Relaxed surfaces of PtP2 (Pa-3)

Miller indices refer to the conventional cell with roughly a = 5.7 Å. A slab's termination, or an adsorbate's site, needn't be the most stable one. Unless it was free, the lattice is the bulk crystal's, which may come from another functional.

A (100) slab (16 P and 8 Pt atoms), relaxed in r2SCAN:
24
Lattice="5.7254 0 0 0 5.7254 0 0 0 24.0674" pbc="T T F"
P 2.189 0.753 7.16
P 0.674 3.616 7.16
Pt 0.039 0.018 7.877
Pt 2.824 2.881 7.877
P 5.108 2.274 8.3
P 3.48 5.137 8.3
P 2.236 2.168 9.978
P 0.627 5.031 9.978
Pt 5.712 2.803 10.597
Pt 2.876 5.665 10.597
P 5.095 0.572 11.212
P 3.493 3.434 11.212
P 2.233 0.572 12.855
P 0.63 3.434 12.855
Pt 2.85 2.803 13.47
Pt 0.013 5.665 13.47
P 5.099 2.168 14.089
P 3.49 5.031 14.089
P 2.246 2.274 15.768
P 0.617 5.137 15.768
Pt 2.902 0.018 16.19
Pt 5.687 2.881 16.19
P 5.052 0.753 16.908
P 3.537 3.616 16.908

A (110) slab (24 P and 12 Pt atoms), relaxed in r2SCAN:
36
Lattice="5.7254 0 0 0 8.097 0 0 0 26.1221" pbc="T T F"
P 0.63 1.163 7.14
P 5.052 5.327 7.855
P 0.707 7.098 8.095
Pt 2.752 1.857 8.169
Pt 2.889 6.111 8.191
P 5.082 1.955 8.807
P 2.21 4 8.96
Pt 0.016 4.059 9.921
P 3.545 7.236 10.026
Pt 0.011 0.002 10.136
P 2.233 0.856 10.129
P 3.484 4.038 10.806
P 0.631 6.038 11.151
P 0.628 2.93 12.014
Pt 2.864 6.049 12.016
P 5.099 1.166 12.099
Pt 2.872 2.037 12.057
P 5.096 6.064 12.93
P 2.234 0.008 13.192
P 2.237 4.907 14.023
Pt 0.002 0.024 14.106
P 3.49 3.143 14.108
Pt 0.009 4.036 14.065
P 3.494 0.035 14.971
P 0.622 2.035 15.316
P 5.096 5.217 15.993
Pt 2.873 6.07 15.986
P 0.682 6.934 16.096
Pt 2.879 2.013 16.201
P 5.073 2.073 17.162
P 2.219 4.118 17.315
Pt 0.026 8.059 17.931
Pt 5.614 4.216 17.953
P 3.57 7.072 18.027
P 2.189 0.745 18.268
P 3.492 4.909 18.983

A (210) slab (32 P and 16 Pt atoms), relaxed in r2SCAN with the first 18 atoms held:
48
Lattice="5.7254 0 0 0 12.8025 0 0 0 24.308" pbc="T T F"
P 0.63 4.685 10.234
P 2.233 11.087 10.234
P 2.233 1.562 10.388
P 0.63 7.963 10.388
Pt 0 1.28 11.232
Pt 2.863 7.681 11.232
P 3.492 0.999 12.077
P 5.096 7.4 12.077
P 3.492 4.276 12.231
P 5.096 10.677 12.231
Pt 0 5.121 12.513
Pt 2.863 11.522 12.513
P 2.233 5.966 12.794
P 0.63 12.367 12.794
P 0.63 2.842 12.948
P 2.233 9.243 12.948
Pt 2.863 2.56 13.793
Pt 0 8.962 13.793
P 3.553 1.723 7.222
P 5.035 8.124 7.222
Pt 0.03 2.448 7.582
Pt 2.833 8.849 7.582
P 2.191 3.398 7.654
P 0.672 9.8 7.654
P 0.715 0.25 7.778
P 2.147 6.651 7.778
Pt 2.853 0.069 8.752
Pt 0.01 6.47 8.752
P 3.468 6.103 9.448
P 5.12 12.504 9.448
P 5.087 3.026 9.678
P 3.501 9.427 9.678
Pt 2.848 3.85 9.956
Pt 0.015 10.251 9.956
P 5.081 2.257 14.667
P 5.124 5.776 14.727
P 3.507 8.658 14.667
P 3.464 12.177 14.727
Pt 0 0 15.025
Pt 2.863 6.402 15.025
P 2.184 0.897 15.51
P 2.177 4.057 15.509
P 0.678 7.299 15.51
P 0.686 10.458 15.509
Pt 5.629 4.04 16.111
Pt 2.959 10.442 16.111
P 3.552 4.769 16.942
P 5.036 11.171 16.942

A (201) slab (32 P and 16 Pt atoms), relaxed in r2SCAN with the first 20 atoms held:
48
Lattice="5.7254 0 0 0 12.8025 0 0 0 25.5883" pbc="T T F"
P 5.096 9.243 10.797
P 0.63 5.966 10.951
Pt 2.863 5.121 11.232
Pt 0 11.522 11.232
P 5.096 4.276 11.514
P 0.63 0.999 11.668
P 3.492 11.804 12.077
P 2.233 8.526 12.231
Pt 2.863 1.28 12.513
Pt 0 7.681 12.513
P 3.492 6.837 12.794
P 2.233 3.559 12.948
P 5.096 1.562 13.357
P 0.63 11.087 13.511
Pt 0 3.841 13.793
Pt 2.863 10.242 13.793
P 5.096 9.397 14.074
P 0.63 6.12 14.228
P 3.492 4.122 14.638
P 2.233 0.845 14.791
P 2.15 11.078 7.25
Pt 5.695 10.282 7.645
P 3.495 9.443 7.667
P 2.171 5.363 8.058
P 0.677 0.961 8.407
Pt 0.084 6.313 8.815
Pt 2.808 12.77 8.781
P 5.099 12.075 8.93
P 0.638 8.62 9.055
P 3.503 6.576 9.414
P 2.151 3.585 9.643
Pt 2.859 8.901 9.926
Pt 0.023 2.549 10.011
P 3.495 1.83 10.065
P 2.245 11.19 10.385
Pt 2.918 6.447 14.99
Pt 0.024 12.79 14.979
P 3.523 11.986 15.219
P 2.254 8.726 15.644
P 5.073 6.841 15.922
Pt 2.876 2.473 16.184
P 0.722 3.332 16.178
Pt 5.68 9.115 16.285
P 5.057 1.62 16.582
P 0.668 11.397 16.882
P 3.548 9.51 17.278
Pt 2.99 11.786 17.387
P 5.124 12.724 18.164
